Relaxed structures from a DFT study of the 30° Shockley partial in InP (F-43m)

They can include metastable forms and reference structures, such as a clean host or a free molecule. Learned potentials proposed many of the starting structures, and made any amorphous part.

A clean dipole's atoms and cell (144 In and 144 P atoms), relaxed in r2SCAN:
288
Lattice="22.4502 -20.4683 1.1807 21.0639 20.4683 -1.1056 0 0 8.3535" pbc="T T T"
In 13.87 10.626 -0.404
In 28.354 10.661 -0.395
P 13.893 13.19 -0.386
P 28.34 13.211 -0.352
P 23.589 6.384 -0.268
In 18.729 7.2 -0.281
In 25.994 7.243 -0.318
P 18.716 9.76 -0.312
P 25.954 9.799 -0.326
In 21.131 10.627 -0.291
P 21.148 13.187 -0.266
In 16.318 14.034 -0.289
In 23.556 14.056 -0.283
P 23.611 16.615 -0.217
In 18.801 17.46 -0.175
In 19.249 -2.999 0.232
P 16.856 -3.867 0.308
In 26.504 -2.974 0.26
In 14.21 0.392 0.311
In 16.92 -6.422 0.392
P 31.513 -3.721 0.38
P 14.522 -7.285 0.476
In 31.488 -6.304 0.507
In 9.686 -6.45 0.674
In 12.069 -3.106 0.681
P 9.67 -3.901 0.756
In 4.949 -2.968 0.841
In 33.979 -2.974 0.869
P 5.108 -0.405 0.918
In 32.09 0.659 0.941
P 38.828 -3.876 0.979
In 2.707 0.451 0.996
In 9.792 0.451 0.968
P 41.415 -0.447 1.148
In 39.014 0.408 1.215
In 5.293 3.87 1.19
P 34.33 -0.472 1.317
P 10.174 2.975 1.285
P 39.153 2.97 1.355
In 7.781 7.264 1.357
P 12.041 -0.63 1.496
In 34.416 3.893 1.475
P 34.424 6.443 1.528
P 12.645 6.318 1.615
P 32.026 3.114 1.652
In 12.645 3.74 1.658
In 15.074 7.185 1.733
In 29.58 7.299 1.683
P 15.08 9.751 1.695
P 29.555 9.842 1.69
In 27.145 14.064 1.745
In 27.27 3.838 1.812
P 19.966 6.377 1.816
P 27.195 6.398 1.769
In 22.379 7.23 1.818
P 22.343 9.786 1.797
In 17.502 10.61 1.771
In 24.751 10.642 1.77
P 17.531 13.171 1.795
P 24.747 13.199 1.8
In 19.946 14.04 1.827
P 17.642 2.956 1.863
P 24.871 2.979 1.906
In 20.05 3.826 1.899
P 20.012 16.6 1.899
In 22.425 17.48 1.886
P 29.968 -0.372 1.992
P 22.627 -0.438 2.124
In 17.97 0.427 2.13
In 25.019 0.428 2.082
P 15.632 -0.491 2.243
P 20.448 -3.84 2.34
In 22.855 -2.983 2.31
P 25.32 -17.459 2.359
In 20.492 -16.627 2.404
In 22.966 -13.2 2.443
P 25.4 -7.217 2.433
In 20.527 -6.395 2.429
P 27.78 -3.791 2.369
In 15.692 -3.045 2.419
In 30.205 -2.893 2.404
P 20.558 -14.068 2.467
P 27.804 -14.041 2.455
In 15.762 -13.197 2.546
P 22.992 -10.64 2.461
In 18.155 -9.805 2.504
In 25.406 -9.776 2.472
P 18.12 -7.248 2.49
In 27.82 -6.35 2.48
P 15.746 -10.641 2.583
P 30.258 -10.638 2.551
P 32.698 -7.217 2.626
In 13.338 -6.574 2.616
P 13.369 -4.056 2.616
In 10.91 -9.835 2.704
In 32.683 -9.792 2.688
P 10.899 -7.289 2.742
In 8.489 -2.999 2.849
In 35.134 -6.41 2.881
P 6.097 -3.852 2.922
P 35.173 -3.852 2.978
P 8.502 -0.434 2.965
In 37.612 -3.006 3.069
P 1.535 -0.424 3.099
In 6.168 0.484 3.071
In 42.644 0.426 3.226
P 37.81 -0.452 3.299
P 6.489 3.022 3.291
In 35.417 0.447 3.431
In 8.941 3.846 3.361
In 37.965 3.833 3.456
P 8.989 6.402 3.465
P 35.561 3.005 3.561
In 33.211 7.261 3.635
P 11.444 9.781 3.621
P 12.083 -0.642 3.739
In 30.825 3.906 3.745
P 30.796 6.459 3.744
In 11.428 7.206 3.677
P 13.976 2.91 3.792
P 16.321 6.359 3.837
In 13.871 10.617 3.774
In 28.351 10.676 3.786
P 13.9 13.179 3.791
P 28.345 13.225 3.82
P 28.458 3.008 3.913
In 16.388 3.805 3.917
P 23.586 6.385 3.913
In 18.741 7.214 3.896
In 25.993 7.237 3.864
P 18.72 9.771 3.867
P 25.956 9.796 3.853
In 21.134 10.632 3.886
P 21.147 13.19 3.914
In 16.323 14.029 3.882
In 23.555 14.057 3.898
In 28.671 0.463 4.018
P 21.264 2.969 4.008
In 23.672 3.83 3.991
P 23.605 16.615 3.969
In 18.808 17.457 3.994
P 26.277 -0.42 4.152
In 14.352 0.403 4.243
In 21.45 0.423 4.22
P 19.055 -0.441 4.284
P 24.098 -3.826 4.407
In 19.25 -2.991 4.431
In 26.514 -2.96 4.426
P 21.701 -17.479 4.48
In 24.111 -16.607 4.456
P 24.179 -14.048 4.526
In 26.596 -13.186 4.546
In 21.775 -9.797 4.547
P 21.753 -7.24 4.515
In 24.165 -6.381 4.508
P 16.855 -3.86 4.535
P 16.952 -14.075 4.619
In 19.355 -13.216 4.562
P 19.367 -10.658 4.582
P 26.626 -10.624 4.564
In 29.048 -9.76 4.626
P 29.058 -7.192 4.586
In 16.914 -6.417 4.59
P 31.501 -3.732 4.56
In 12.104 -3.104 4.597
In 14.543 -9.834 4.704
P 14.518 -7.282 4.741
In 31.486 -6.311 4.684
P 12.131 -10.655 4.779
In 9.692 -6.434 4.837
P 9.701 -3.88 4.889
In 9.928 0.437 4.894
In 4.945 -2.978 5.035
P 38.836 -3.881 5.142
In 33.944 -2.933 5.052
P 5.08 -0.417 5.18
In 2.687 0.451 5.226
P 41.444 -0.451 5.304
In 39.053 0.415 5.361
P 10.215 2.942 5.437
In 5.283 3.873 5.384
P 34.129 -0.4 5.468
P 39.16 2.976 5.53
In 7.774 7.276 5.543
In 34.389 3.876 5.675
P 34.416 6.428 5.712
P 31.983 3.122 5.834
In 12.676 3.72 5.816
P 12.654 6.304 5.79
In 29.59 7.301 5.834
P 27.206 6.4 5.948
In 15.078 7.18 5.912
P 15.08 9.747 5.876
P 29.567 9.849 5.857
In 24.753 10.649 5.945
In 27.164 14.083 5.924
P 17.611 2.952 6.042
In 27.287 3.839 6.023
P 19.957 6.366 5.994
In 22.371 7.227 5.998
P 22.344 9.786 5.974
In 17.5 10.611 5.95
P 17.524 13.173 5.976
P 24.762 13.209 5.975
In 19.939 14.037 6.006
P 29.759 -0.447 6.142
P 24.887 2.982 6.086
In 20.033 3.809 6.079
P 19.996 16.596 6.08
In 22.407 17.472 6.067
In 25.084 0.432 6.237
P 22.694 -0.439 6.291
In 17.767 0.411 6.332
P 25.311 -17.458 6.545
P 20.473 -3.848 6.515
P 27.749 -3.815 6.548
In 22.876 -2.986 6.486
P 15.33 -0.447 6.471
In 32.007 0.661 6.497
In 20.497 -16.624 6.577
P 20.558 -14.065 6.642
P 27.8 -14.038 6.643
In 22.966 -13.2 6.617
P 22.986 -10.641 6.637
In 25.4 -9.782 6.646
P 25.386 -7.225 6.609
In 20.542 -6.402 6.603
In 15.619 -2.996 6.599
In 30.172 -2.94 6.58
In 15.763 -13.233 6.725
P 30.257 -10.628 6.73
In 18.166 -9.817 6.68
P 18.139 -7.263 6.663
In 27.805 -6.369 6.657
P 15.768 -10.685 6.759
P 32.702 -7.212 6.803
In 13.275 -6.367 6.801
P 13.202 -3.776 6.808
In 10.922 -9.812 6.876
In 32.683 -9.787 6.865
P 10.892 -7.257 6.917
In 35.138 -6.405 7.046
In 8.574 -2.992 7.018
P 6.155 -3.827 7.098
P 35.187 -3.846 7.127
P 8.845 -0.429 7.09
In 37.635 -3.02 7.237
In 6.397 0.443 7.215
P 1.477 -0.433 7.286
P 37.875 -0.47 7.441
In 42.6 0.43 7.415
In 35.481 0.363 7.541
P 6.524 3.001 7.457
In 8.964 3.829 7.521
In 37.954 3.821 7.633
P 9 6.392 7.629
P 35.563 2.95 7.728
In 11.433 7.207 7.845
In 33.214 7.279 7.81
P 11.445 9.782 7.795
In 30.841 3.992 7.945
P 30.786 6.522 7.928
P 13.924 2.871 7.999
P 16.306 6.332 8.019
P 28.496 2.978 8.101
In 16.359 3.771 8.106
P 21.265 2.969 8.178
In 23.668 3.829 8.162
In 21.466 0.421 8.347
In 28.619 0.4 8.269
P 19.077 -0.451 8.378
P 26.228 -0.436 8.369
In 24.103 -16.602 8.637
P 24.09 -3.834 8.595
P 21.693 -17.477 8.66
P 24.175 -14.044 8.703
In 19.352 -13.222 8.74
In 26.589 -13.175 8.726
P 26.626 -10.615 8.741
In 21.772 -9.801 8.728
P 21.748 -7.243 8.7
In 24.161 -6.388 8.692
P 16.95 -14.085 8.806
P 19.364 -10.662 8.768
In 14.547 -9.834 8.836
In 29.049 -9.755 8.807
P 29.061 -7.188 8.762
P 12.132 -10.64 8.952
